Relaxed surfaces of TbFe4P12 (Im-3)

Miller indices refer to the conventional cell with roughly a = 7.7 Å. A slab's termination, or an adsorbate's site, needn't be the most stable one. Unless it was free, the lattice is the bulk crystal's, which may come from another functional.

A (100) slab (8 Fe, 24 P and 2 Tb atoms), relaxed in RPBE with the first 17 atoms held:
34
Lattice="7.8334 0 0 0 7.8334 0 0 0 22.055" pbc="T T F"
P 1.126 2.768 6.444
P 6.707 2.768 6.444
P 1.126 5.065 6.444
P 6.707 5.065 6.444
Tb 0 0 6.719
P 2.837 0 7.818
P 4.997 0 7.818
P 3.917 2.848 7.767
P 3.917 4.985 7.767
Fe 1.958 1.958 8.398
Fe 5.875 1.958 8.398
Fe 1.958 5.875 8.398
Fe 5.875 5.875 8.398
P 0 1.177 9.198
P 1.158 3.917 9.179
P 6.675 3.917 9.179
P 0 6.656 9.198
P 2.725 1.158 10.39
P 5.108 1.158 10.39
Tb 3.917 3.917 10.365
P 2.725 6.675 10.39
P 5.108 6.675 10.39
P 0 1.135 11.571
P 1.148 3.917 11.62
P 6.686 3.917 11.62
P 0 6.698 11.571
Fe 2.005 1.931 12.289
Fe 5.829 1.931 12.289
Fe 2.005 5.903 12.289
Fe 5.829 5.903 12.289
P 2.778 0 12.972
P 5.056 0 12.972
P 3.917 2.811 12.985
P 3.917 5.022 12.985

A (100) slab (8 Fe, 24 P and 2 Tb atoms), relaxed in RPBE with the first 17 atoms held:
34
Lattice="7.8334 0 0 0 7.8334 0 0 0 22.055" pbc="T T F"
P 2.778 0 6.62
P 5.056 0 6.62
P 3.917 2.81 6.588
P 3.917 5.023 6.588
Fe 2.008 1.938 7.304
Fe 5.825 1.938 7.304
Fe 2.008 5.896 7.304
Fe 5.825 5.896 7.304
P 0 1.177 8.04
P 1.158 3.917 8.021
P 6.675 3.917 8.021
P 0 6.656 8.04
P 2.739 1.158 9.198
P 5.094 1.158 9.198
Tb 3.917 3.917 9.198
P 2.739 6.675 9.198
P 5.094 6.675 9.198
P 0 1.213 10.342
P 0 6.62 10.342
P 1.156 3.917 10.434
P 6.677 3.917 10.434
Fe 1.957 1.947 11.236
Fe 5.876 1.947 11.236
Fe 1.957 5.886 11.236
Fe 5.876 5.886 11.236
P 2.835 0 11.763
P 4.998 0 11.763
P 3.917 2.849 11.823
P 3.917 4.984 11.823
Tb 0 0 12.813
P 1.124 2.759 13.161
P 6.71 2.759 13.161
P 1.124 5.075 13.161
P 6.71 5.075 13.161

A (100) slab with H added as an adsorbate (8 Fe, 1 H, 24 P and 2 Tb atoms), relaxed in RPBE with the first 17 atoms held:
35
Lattice="7.8334 0 0 0 7.8334 0 0 0 22.055" pbc="T T F"
P 2.778 0 6.62
P 5.056 0 6.62
P 3.917 2.81 6.588
P 3.917 5.023 6.588
Fe 2.008 1.938 7.304
Fe 5.825 1.938 7.304
Fe 2.008 5.896 7.304
Fe 5.825 5.896 7.304
P 0 1.177 8.04
P 1.158 3.917 8.021
P 6.675 3.917 8.021
P 0 6.656 8.04
P 2.739 1.158 9.198
P 5.094 1.158 9.198
Tb 3.917 3.917 9.198
P 2.739 6.675 9.198
P 5.094 6.675 9.198
P 7.831 1.227 10.34
P 7.831 6.603 10.33
P 1.156 3.932 10.383
P 6.673 3.912 10.413
Fe 1.948 1.966 11.236
Fe 5.891 1.954 11.233
Fe 1.951 5.878 11.218
Fe 5.873 5.876 11.248
P 4.973 0.004 11.797
P 3.922 2.85 11.823
P 3.905 4.981 11.819
P 2.813 7.832 11.815
Tb 7.741 7.793 12.753
P 1.121 2.828 13.087
P 6.778 4.957 13.056
P 1.205 5.09 13.23
P 6.654 2.686 13.293
H 1.656 2.409 14.358

A (100) slab with H added as an adsorbate (8 Fe, 1 H, 24 P and 2 Tb atoms), relaxed in RPBE with the first 17 atoms held:
35
Lattice="7.8334 0 0 0 7.8334 0 0 0 22.055" pbc="T T F"
P 1.126 2.768 6.444
P 6.707 2.768 6.444
P 1.126 5.065 6.444
P 6.707 5.065 6.444
Tb 0 0 6.719
P 2.837 0 7.818
P 4.997 0 7.818
P 3.917 2.848 7.767
P 3.917 4.985 7.767
Fe 1.958 1.958 8.398
Fe 5.875 1.958 8.398
Fe 1.958 5.875 8.398
Fe 5.875 5.875 8.398
P 0 1.177 9.198
P 1.158 3.917 9.179
P 6.675 3.917 9.179
P 0 6.656 9.198
P 2.734 1.152 10.389
P 5.119 1.176 10.404
Tb 3.901 3.917 10.363
P 2.734 6.682 10.389
P 5.119 6.657 10.404
P 7.828 1.133 11.571
P 1.136 3.917 11.644
P 6.674 3.917 11.586
P 7.828 6.701 11.571
Fe 1.996 1.914 12.289
Fe 5.831 1.951 12.283
Fe 1.996 5.919 12.289
Fe 5.831 5.883 12.283
P 2.76 0 12.97
P 3.904 2.808 12.978
P 3.904 5.026 12.978
P 5.099 0 13.182
H 5.217 0 14.618

A (100) slab with CH3 added as an adsorbate (1 C, 8 Fe, 3 H, 24 P and 2 Tb atoms), relaxed in RPBE with the first 17 atoms held:
38
Lattice="7.8334 0 0 0 7.8334 0 0 0 22.055" pbc="T T F"
P 2.778 0 6.62
P 5.056 0 6.62
P 3.917 2.81 6.588
P 3.917 5.023 6.588
Fe 2.008 1.938 7.304
Fe 5.825 1.938 7.304
Fe 2.008 5.896 7.304
Fe 5.825 5.896 7.304
P 0 1.177 8.04
P 1.158 3.917 8.021
P 6.675 3.917 8.021
P 0 6.656 8.04
P 2.739 1.158 9.198
P 5.094 1.158 9.198
Tb 3.917 3.917 9.198
P 2.739 6.675 9.198
P 5.094 6.675 9.198
P 0 1.232 10.329
P 0.002 6.61 10.346
P 1.158 3.904 10.395
P 6.674 3.921 10.418
Fe 1.955 1.951 11.217
Fe 5.873 1.962 11.237
Fe 1.951 5.87 11.25
Fe 5.889 5.88 11.232
P 2.814 0.002 11.807
P 4.976 0 11.78
P 3.909 2.85 11.814
P 3.924 4.983 11.816
Tb 7.729 0.06 12.756
P 6.734 2.841 13.127
P 1.122 5.011 13.123
P 1.179 2.749 13.205
P 6.656 5.146 13.278
C 1.782 5.518 14.802
H 2.841 5.234 14.869
H 1.719 6.609 14.952
H 1.21 5.012 15.591

A (100) slab with CH3 added as an adsorbate (1 C, 8 Fe, 3 H, 24 P and 2 Tb atoms), relaxed in RPBE with the first 17 atoms held:
38
Lattice="7.8334 0 0 0 7.8334 0 0 0 22.055" pbc="T T F"
P 1.126 2.768 6.444
P 6.707 2.768 6.444
P 1.126 5.065 6.444
P 6.707 5.065 6.444
Tb 0 0 6.719
P 2.837 0 7.818
P 4.997 0 7.818
P 3.917 2.848 7.767
P 3.917 4.985 7.767
Fe 1.958 1.958 8.398
Fe 5.875 1.958 8.398
Fe 1.958 5.875 8.398
Fe 5.875 5.875 8.398
P 0 1.177 9.198
P 1.158 3.917 9.179
P 6.675 3.917 9.179
P 0 6.656 9.198
P 2.736 1.151 10.389
P 5.118 1.175 10.405
Tb 3.884 3.917 10.363
P 2.736 6.683 10.389
P 5.118 6.659 10.405
P 7.831 1.132 11.569
P 6.676 3.917 11.584
P 7.831 6.702 11.569
P 1.138 3.917 11.662
Fe 2.001 1.913 12.289
Fe 5.834 1.946 12.28
Fe 2.001 5.92 12.289
Fe 5.834 5.887 12.28
P 2.778 0 12.972
P 3.912 2.806 12.975
P 3.912 5.027 12.975
P 5.116 0 13.227
C 5.372 0.001 15.088
H 6.45 0 15.296
H 4.923 0.898 15.533
H 4.922 6.938 15.534
